Relaxed structures: amorphous Al70Y17Si13 oxide

A learned potential made each cell by melting and quenching, and set its density. DFT then relaxed only the atoms.

A cell of the glass (Al21O47Si4Y5), relaxed in r2SCAN:
77
Lattice="9.8232 0 0 0 9.8232 0 0 0 9.8232" pbc="T T T"
Y 2.578 6.168 0.053
O 1.781 3.87 0.199
O 7.636 7.407 0.226
O 9.729 9.085 0.465
Al 8.982 6.402 0.806
O 4.85 0.18 0.982
O 5.955 5.31 0.959
O 8.517 4.729 1.168
O 2.657 8.528 1.179
Si 4.32 8.534 1.199
Si 7.052 4.351 1.716
O 6.758 2.721 1.846
Al 1.613 3.417 1.927
O 0.146 2.445 1.991
O 3.561 5.541 2.05
O 7.694 0.22 2.204
Al 9.149 9.065 2.167
O 9.187 7.257 2.38
O 5.132 7.821 2.469
O 2.903 2.505 2.631
Al 5.126 6.024 2.681
O 1.222 4.936 2.815
Si 7.008 1.452 3.014
O 6.727 5.03 3.207
O 0.376 9.797 3.443
Al 0.268 6.231 3.514
O 5.581 1.085 3.639
Al 9.781 1.774 3.572
Al 3.827 1.497 3.68
Al 2.758 5.708 3.653
O 1.707 7.209 3.798
O 3.282 9.647 3.947
O 8.095 1.968 4.082
O 4.395 6.164 4.349
Al 1.741 8.908 4.263
Y 5.119 8.483 4.725
Al 7.485 5.406 4.82
O 9.217 5.741 4.906
O 0.584 2.728 4.962
O 3.637 2.345 5.205
O 6.82 6.948 5.171
O 2.398 4.979 5.304
Al 2.172 3.254 5.606
O 7.481 4.051 5.934
O 1.555 8.731 5.994
Al 9.064 3.185 6.127
O 6.67 9.223 6.24
Al 3.768 5.722 6.385
O 3.872 7.591 6.412
O 4.805 4.384 6.839
Al 7.185 7.597 6.754
O 3.757 0.259 6.979
Al 4.082 2.023 6.976
Si 2.848 8.77 7.005
Al 7.26 0.81 7.072
O 8.718 1.773 7.08
O 5.928 1.977 7.092
Y 0.584 6.287 7.183
O 2.333 2.754 7.252
Al 6.347 3.771 7.306
O 9.749 4.208 7.42
O 8.762 7.891 7.531
O 2.617 5.796 7.79
O 6.437 6.425 7.826
O 2.144 8.442 8.442
O 7.414 0.235 8.787
O 4.153 2.358 8.868
O 7.154 3.454 8.902
Al 2.467 2.61 8.984
Al 8.457 8.688 9.076
Y 9.317 2.981 9.165
O 1.415 1.293 9.432
O 0.428 6.37 9.489
Al 6.139 6.601 9.495
Y 5.913 1.626 9.686
O 4.638 7.444 9.812
Al 1.632 9.435 9.807

A cell of the glass (Al21O47Si4Y5), relaxed in r2SCAN:
77
Lattice="9.8232 0 0 0 9.8232 0 0 0 9.8232" pbc="T T T"
O 7.716 3.706 0.089
O 9.347 6.351 0.138
O 4.01 4.564 0.201
Al 7.202 2.156 0.646
O 2.82 2.151 0.875
O 0.897 9.719 0.866
O 6.63 7.037 1.124
Si 2.955 3.763 1.2
O 1.517 4.481 1.255
O 4.971 9.33 1.439
Y 1.83 7.554 1.459
Y 9.238 4.717 1.657
O 8.637 1.825 1.837
Al 9.412 0.218 1.976
O 6.077 2.087 1.979
Al 6.302 8.434 2.236
O 7.784 9.416 2.232
Y 5.243 5.406 2.306
O 3.815 3.729 2.569
O 3.55 6.772 2.634
O 0.014 6.839 2.734
Y 4.138 1.451 2.924
O 7.367 4.612 2.963
Al 7.182 1.209 3.056
O 2.954 9.34 3.307
O 0.239 9.369 3.547
O 6.128 7.405 3.708
O 5.933 0.184 3.852
O 1.92 1.833 3.861
O 9.684 3.92 3.851
Si 0.155 7.715 4.075
Al 3.313 7.758 4.064
Si 8.097 3.943 4.271
Al 1.719 0.188 4.366
O 7.573 2.354 4.485
Al 1.313 3.253 4.648
O 1.654 7.532 4.669
O 5.092 5.2 4.755
O 4.88 2.554 5.014
Al 6.579 6.19 4.959
O 2.654 4.214 5.141
O 8.836 7.721 5.19
Al 5.776 8.856 5.223
Si 4.212 4.001 5.499
O 7.746 4.967 5.456
O 4.103 8.347 5.511
Al 6.375 2.074 5.918
O 1.59 0.067 6.131
O 0.535 2.689 6.172
O 6.486 7.442 6.197
O 6.283 0.36 6.389
Al 0.427 1.082 6.918
Al 9.015 8.151 6.895
O 8.812 0.14 7.088
O 4.41 3.92 7.103
O 7.121 2.889 7.229
O 0.619 7.322 7.373
Y 2.723 8.205 7.416
Al 0.791 3.501 7.723
O 4.119 6.486 7.684
Al 5.742 7.037 7.724
Al 7.084 9.732 7.937
O 9.347 4.645 8.007
Al 7.63 4.217 8.19
O 1.945 4.695 8.169
Al 3.676 4.927 8.312
O 7.962 8.167 8.386
O 5.517 8.645 8.383
O 0.948 1.843 8.488
O 6.805 5.809 8.455
Al 0.739 6.059 8.622
O 3.23 0.056 9.004
O 6.542 0.919 9.336
O 2.114 7.04 9.339
Al 7.723 6.897 9.596
Al 4.927 9.737 9.599
Al 1.929 0.996 9.738

A cell of the glass (Al21O47Si4Y5), relaxed in r2SCAN:
77
Lattice="9.8232 0 0 0 9.8232 0 0 0 9.8232" pbc="T T T"
O 6.271 5.645 0.184
Al 5.405 4.084 0.255
Y 1.292 7.946 0.306
O 4.874 0.247 0.494
O 3.469 7.591 0.589
O 2.032 0.245 0.823
O 9.676 4.026 0.771
Si 7.1 6.904 0.908
O 7.197 1.368 1.252
Al 4.544 8.594 1.558
O 4.961 3.234 1.719
O 6.077 7.847 1.687
O 8.239 6.441 1.931
O 8.892 9.085 1.908
Si 8.323 0.728 2.249
O 9.662 1.651 2.208
O 1.911 2.974 2.322
Al 0.15 3.421 2.328
O 1.113 7.152 2.328
Al 1.674 1.156 2.384
Al 6.325 2.473 2.744
Al 9.288 7.564 2.695
O 7.676 3.579 2.938
Al 3.634 3.048 3.076
O 3.354 1.227 3.187
O 3.888 8.372 3.203
O 7.38 1.011 3.562
O 1.171 0.271 3.93
O 5.224 2.876 4.099
O 9.781 4.022 4.074
O 3.078 4.523 4.132
Y 2.253 6.662 4.198
Si 8.146 4.048 4.424
O 9.368 7.727 4.455
Al 4.989 8.239 4.546
Al 2.881 0.36 4.692
O 7.468 5.495 4.749
O 6.68 8.336 4.682
Al 7.831 7.147 5.199
Al 0.399 9.16 5.228
Y 4.974 4.582 5.511
O 4.202 6.946 5.474
O 4.504 9.651 5.567
Y 6.908 0.767 5.686
O 7.755 3.069 5.693
O 2.096 8.598 5.665
Y 1.524 3.711 5.803
O 2.654 1.704 5.876
O 1.055 5.907 5.986
O 8.898 9.709 6.224
O 5.588 2.167 6.801
O 3.371 4.192 6.844
O 7.805 7.288 6.928
Al 3.635 8.144 6.909
Al 3.979 1.4 7.022
O 6.205 4.963 7.324
Al 6.969 3.379 7.53
Al 0.91 6.77 7.494
Al 8.393 8.77 7.849
O 3.524 9.662 7.909
O 2.584 7.074 8.011
O 5.076 7.344 7.998
Al 6.656 6.505 8.086
O 0.265 8.337 8.14
O 7.226 0.261 8.24
O 1.225 3.614 8.242
O 8.521 3.916 8.165
Al 2.943 3.754 8.455
O 3.513 2.142 8.698
O 0.373 5.92 8.943
Si 9.783 4.334 9.042
Al 3.929 6.575 9.074
O 6.238 2.833 9.157
O 7.622 7.545 9.314
Al 3.335 0.601 9.504
O 3.858 4.842 9.488
Al 6.367 1.07 9.553

A cell of the glass (Al22O50Si4Y6), relaxed in r2SCAN:
82
Lattice="10.049 0 0 0 10.049 0 0 0 10.049" pbc="T T T"
O 0.519 0.861 0.059
O 3.42 4.51 0.348
O 7.89 5.154 0.384
O 4.632 9.048 0.646
Al 0.411 9.303 0.634
Al 1.477 4.456 0.785
Al 3.369 0.173 1.041
O 5.574 2.687 0.977
Al 6.376 9.155 1.006
O 1.469 6.237 1.128
Y 3.489 7.136 1.116
O 6.685 7.43 1.195
Al 3.745 2.794 1.271
O 2.112 8.993 1.29
O 1.892 2.847 1.408
Si 7.309 6.016 1.606
O 6.995 0.356 2.08
O 9.767 9.338 2.265
O 3.678 1.228 2.374
O 0.378 4.412 2.418
Al 0.324 6.144 2.476
O 6.302 5.119 2.581
Al 0.578 2.679 2.656
O 8.576 6.27 2.693
O 8.95 2.046 2.78
Al 8.549 0.336 2.853
Y 6.565 2.572 2.875
O 4.048 3.623 3.021
O 4.135 6.675 3.331
Al 4.824 5.081 3.655
O 0.898 7.133 3.816
O 5.877 8.527 3.8
Y 1.352 9.366 3.814
O 1.502 1.774 3.893
Al 3.493 2.111 3.949
O 3.341 9.004 4.257
Al 8.268 5.601 4.367
Si 4.5 7.935 4.417
O 5.201 1.7 4.529
O 8.404 9.844 4.582
O 7.547 4.028 4.706
Al 7.116 8.58 4.986
O 9.769 5.319 5.195
O 7.504 6.892 5.25
O 2.296 5.476 5.256
Si 0.972 6.342 5.305
O 4.91 4.782 5.395
O 2.9 2.696 5.618
O 1.205 0.097 5.834
Al 1.271 1.862 5.865
O 9.531 2.144 5.973
O 4.786 7.543 6.003
Al 5.667 1.141 6.087
Al 3.309 4.371 6.071
Al 8.433 0.641 6.225
Al 8.288 3.382 6.169
O 6.595 9.667 6.306
O 0.88 7.473 6.438
O 7.153 2 6.63
Y 6.365 5.802 6.898
Al 0.955 9.044 7.185
O 9.18 9.586 7.413
O 4.606 0.978 7.504
O 8.191 4.593 7.46
O 1.464 1.956 7.763
O 3.096 4.597 7.765
O 6.949 7.534 8.048
Y 5.003 8.622 7.99
O 2.46 9.363 8.146
Al 2.915 1.029 8.253
O 5.524 4.242 8.557
Al 8.163 8.691 8.656
Si 4.107 4.96 8.938
Y 6.28 2.07 9.105
Al 0.237 2.198 9.107
O 8.469 2.52 9.103
Al 8.691 4.308 9.147
O 4.293 6.596 9.107
O 6.854 9.773 9.395
O 0.383 4.008 9.496
O 9.489 8.267 9.693
O 3.528 1.457 9.857

A cell of the glass (Al23O50Si4Y5), relaxed in r2SCAN:
82
Lattice="10.0099 0 0 0 10.0099 0 0 0 10.0099" pbc="T T T"
O 7.886 2.475 0.107
O 8.456 7.205 0.212
Al 4.022 7.421 0.224
O 7.531 9.768 0.608
O 4.582 0.752 0.748
O 0.806 4.302 0.759
Al 5.757 9.498 0.995
Al 8.259 1.317 1.338
O 9.978 1.37 1.413
Y 7.488 5.482 1.381
Al 4.066 2.318 1.524
O 1.071 7.424 1.574
Al 2.253 8.699 1.619
O 3.926 8.044 1.871
O 5.757 6.436 2.044
O 2.456 2.451 2.159
Al 1.598 4.067 2.308
O 5.312 2.975 2.461
O 5.974 9.076 2.65
O 7.402 1.437 2.947
Al 1.023 1.495 2.857
O 9.207 5.801 2.866
O 1.86 9.831 2.886
O 2.579 5.27 3.006
Al 0.139 7.239 3.028
Si 5.267 7.622 3.035
O 7.531 4.039 3.282
O 0.415 3.339 3.379
Si 6.533 2.776 3.456
O 9.389 8.751 3.491
Al 9.168 4.424 4.032
O 6.497 7.435 4.33
O 4.054 7.593 4.259
Y 7.528 9.461 4.255
O 1.302 7.382 4.438
O 0.472 1.024 4.534
Al 3.045 6.016 4.462
Al 0.96 9.283 4.593
O 5.974 2.694 5.02
O 4.657 5.28 5.115
O 5.27 0.149 5.228
O 8.964 3.36 5.545
Al 4.096 8.937 5.484
O 9.372 5.803 5.623
Al 5.788 6.547 5.646
Al 0.336 2.236 5.799
O 2.458 9.33 5.86
O 1.911 3.007 6.037
O 2.177 5.644 6.001
Al 0.64 6.928 6.102
O 7.598 0.515 6.231
Al 5.461 4.024 6.194
O 9.881 8.805 6.161
Al 6.029 1.306 6.364
O 6.769 5.276 6.453
Al 8.478 4.692 6.629
O 5.055 7.844 6.727
Si 2.37 4.274 6.898
Al 8.895 9.89 7.224
O 10.003 1.324 7.311
O 4.01 4.18 7.374
O 6.218 2.794 7.453
O 1.01 7.183 7.802
O 5.06 0.47 7.918
Y 1.6 9.361 7.941
Al 5.753 8.831 8.009
O 7.506 8.75 8.128
O 8.708 4.137 8.254
O 1.551 4.33 8.271
Al 7.205 3.423 8.825
O 2.296 1.212 8.915
O 9.598 9.474 8.993
Al 3.997 1.328 9.114
Al 4.481 4.506 9.142
Y 0.468 2.613 9.335
O 6.196 4.694 9.53
Si 8.327 8.66 9.592
O 3.555 5.876 9.671
Y 1.203 6.166 9.671
O 5.427 8.322 9.672
O 2.611 8.464 9.819
O 4.093 2.967 9.859

A cell of the glass (Al21O47Si4Y5), relaxed in r2SCAN:
77
Lattice="9.8232 0 0 0 9.8232 0 0 0 9.8232" pbc="T T T"
Al 5.43 4.461 0.006
O 3.206 0.249 0.073
Si 2.825 6.138 0.194
Al 9.194 8.519 0.291
O 4.339 5.81 0.42
O 7.46 8.744 0.38
O 4.023 3.174 0.488
Al 8.573 2.899 0.632
O 2.39 7.601 0.758
O 1.872 5.038 1.013
Al 3.39 8.955 1.456
O 8.715 1.45 1.596
O 8.82 4.414 1.575
Al 7.348 5.378 1.589
O 5.072 8.539 1.605
Al 2.821 3.691 1.678
Al 6.733 8.263 1.937
O 1.823 2.37 1.991
O 9.715 8.737 1.964
O 5.907 4.603 2.096
Y 0.258 6.248 2.088
O 7.705 6.845 2.398
Si 8.948 0.24 2.571
O 2.656 9.524 2.979
O 7.488 9.465 3.095
Al 1.881 1.25 3.241
O 3.602 4.313 3.18
Si 5.263 4.056 3.465
O 5.909 2.628 3.705
O 0.211 0.619 3.765
O 1.634 6.324 3.804
Al 3.207 5.667 4.437
O 5.224 4.988 4.818
Y 1.481 8.364 4.793
O 1.885 1.986 4.852
Al 7.382 9.432 4.901
O 8.014 1.293 5.094
O 3.617 7.3 5.093
Al 9.81 1.676 5.334
Al 6.261 1.959 5.292
O 6.349 7.812 5.263
O 8.77 8.282 5.299
O 8.026 5.665 5.403
O 5.801 0.236 5.572
Al 4.666 8.615 5.764
O 4.533 2.529 5.874
Si 7.718 7.151 5.884
O 9.757 3.328 5.998
O 3.166 9.729 5.994
Al 3.064 1.655 6.106
O 3.112 5.022 6.184
Al 8.325 4.251 6.34
Al 4.767 4.179 6.399
O 6.904 3.194 6.518
O 0.437 0.705 6.745
O 1.598 7.63 6.802
Al 3.076 6.69 6.989
O 7.559 7.353 7.529
O 4.372 7.934 7.497
O 2.589 2.082 7.833
O 8.942 4.928 7.843
Y 1.125 3.971 7.852
O 7.569 0.965 8.049
Y 2.059 9.344 8.043
O 5.198 4.085 8.083
Al 9.29 1.066 8.186
Al 6.474 2.458 8.19
O 5.161 1.285 8.446
O 2.418 5.843 8.47
Y 6.093 9.124 8.587
Al 8.189 6.196 8.738
O 9.665 2.589 9.05
O 0.186 9.593 9.101
Al 3.718 1.806 9.248
O 6.924 3.125 9.77
O 6.862 5.711 9.757
O 9.44 6.838 9.796
